Relaxed crystal structures

BiMg2GaO6 (R3), relaxed in HSE06:
{"group": "R3", "cell": {"a": 5.201, "c": 14.062}, "sites": [["Mg", "3a", 0, 0, 0.359], ["Mg", "3a", 0, 0, 0.6464], ["Bi", "3a", 0, 0, 0.151], ["Ga", "3a", 0, 0, 0.8568], ["O", "9b", 0.3167, 0.02, 0.2514], ["O", "9b", 0.7068, 0.0033, 0.7554]]}

BiNi2GaO6 (R3), relaxed in HSE06:
{"group": "R3", "cell": {"a": 5.184, "c": 13.951}, "sites": [["Ni", "3a", 0, 0, 0.356], ["Ni", "3a", 0, 0, 0.6517], ["Bi", "3a", 0, 0, 0.1503], ["Ga", "3a", 0, 0, 0.8597], ["O", "9b", 0.3158, 0.0165, 0.253], ["O", "9b", 0.7109, 0.009, 0.7561]]}

BiNi2ScO6 (R3), relaxed in HSE06:
{"group": "R3", "cell": {"a": 5.29, "c": 14.069}, "sites": [["Ni", "3a", 0, 0, 0.354], ["Ni", "3a", 0, 0, 0.6521], ["Bi", "3a", 0, 0, 0.149], ["Sc", "3a", 0, 0, 0.8622], ["O", "9b", 0.2975, -0.0023, 0.2533], ["O", "9b", 0.7011, 0.0015, 0.753]]}

BiMg2AlO6 (R3), relaxed in HSE06:
{"group": "R3", "cell": {"a": 5.14, "c": 13.961}, "sites": [["Mg", "3a", 0, 0, 0.36], ["Mg", "3a", 0, 0, 0.6453], ["Bi", "3a", 0, 0, 0.1529], ["Al", "3a", 0, 0, 0.854], ["O", "9b", 0.3285, 0.0328, 0.2521], ["O", "9b", 0.7151, 0.0083, 0.7589]]}

BiMg2InO6 (R3), relaxed in HSE06:
{"group": "R3", "cell": {"a": 5.359, "c": 14.208}, "sites": [["Mg", "3a", 0, 0, 0.357], ["Mg", "3a", 0, 0, 0.6462], ["Bi", "3a", 0, 0, 0.1487], ["In", "3a", 0, 0, 0.8608], ["O", "9b", 0.2884, -0.0104, 0.2507], ["O", "9b", 0.6919, -0.0075, 0.7501]]}

BiMg2ScO6 (R3), relaxed in HSE06:
{"group": "R3", "cell": {"a": 5.309, "c": 14.199}, "sites": [["Mg", "3a", 0, 0, 0.357], ["Mg", "3a", 0, 0, 0.6459], ["Bi", "3a", 0, 0, 0.1494], ["Sc", "3a", 0, 0, 0.859], ["O", "9b", 0.2985, 0.0005, 0.2508], ["O", "9b", 0.6973, -0.0044, 0.7519]]}

AcBiAl2O6 (R3), relaxed in HSE06:
{"group": "R3", "cell": {"a": 5.408, "c": 13.338}, "sites": [["Bi", "3a", 0, 0, 0], ["Ac", "3a", 0, 0, 0.4762], ["Al", "3a", 0, 0, 0.2268], ["Al", "3a", 0, 0, 0.7189], ["O", "9b", 0.1425, 0.3329, 0.3029], ["O", "9b", 0.1578, 0.8118, 0.796]]}

AcBiAl2O6 (Pmc21), relaxed in HSE06:
{"group": "Pmc2_1", "cell": {"a": 7.555, "b": 5.413, "c": 5.492}, "sites": [["Bi", "2a", 0, 0.7596, 0.06], ["Ac", "2b", 0.5, 0.7507, -0.0214], ["Al", "4c", 0.248, 0.2525, -0.0148], ["O", "2a", 0, 0.7628, 0.4573], ["O", "2b", 0.5, 0.7452, 0.4801], ["O", "4c", 0.2446, 0.508, 0.218], ["O", "4c", 0.2498, 0.0071, 0.716]]}

AcBiAl2O6 (Imm2), relaxed in HSE06:
{"group": "Imm2", "cell": {"a": 5.429, "b": 7.588, "c": 5.486}, "sites": [["Bi", "2a", 0, 0, 0], ["Al", "4d", 0, 0.2558, 0.4287], ["Ac", "2b", 0, 0.5, 0.9371], ["O", "2a", 0, 0, 0.4146], ["O", "2b", 0, 0.5, 0.3992], ["O", "8e", 0.2432, 0.2324, 0.1609]]}
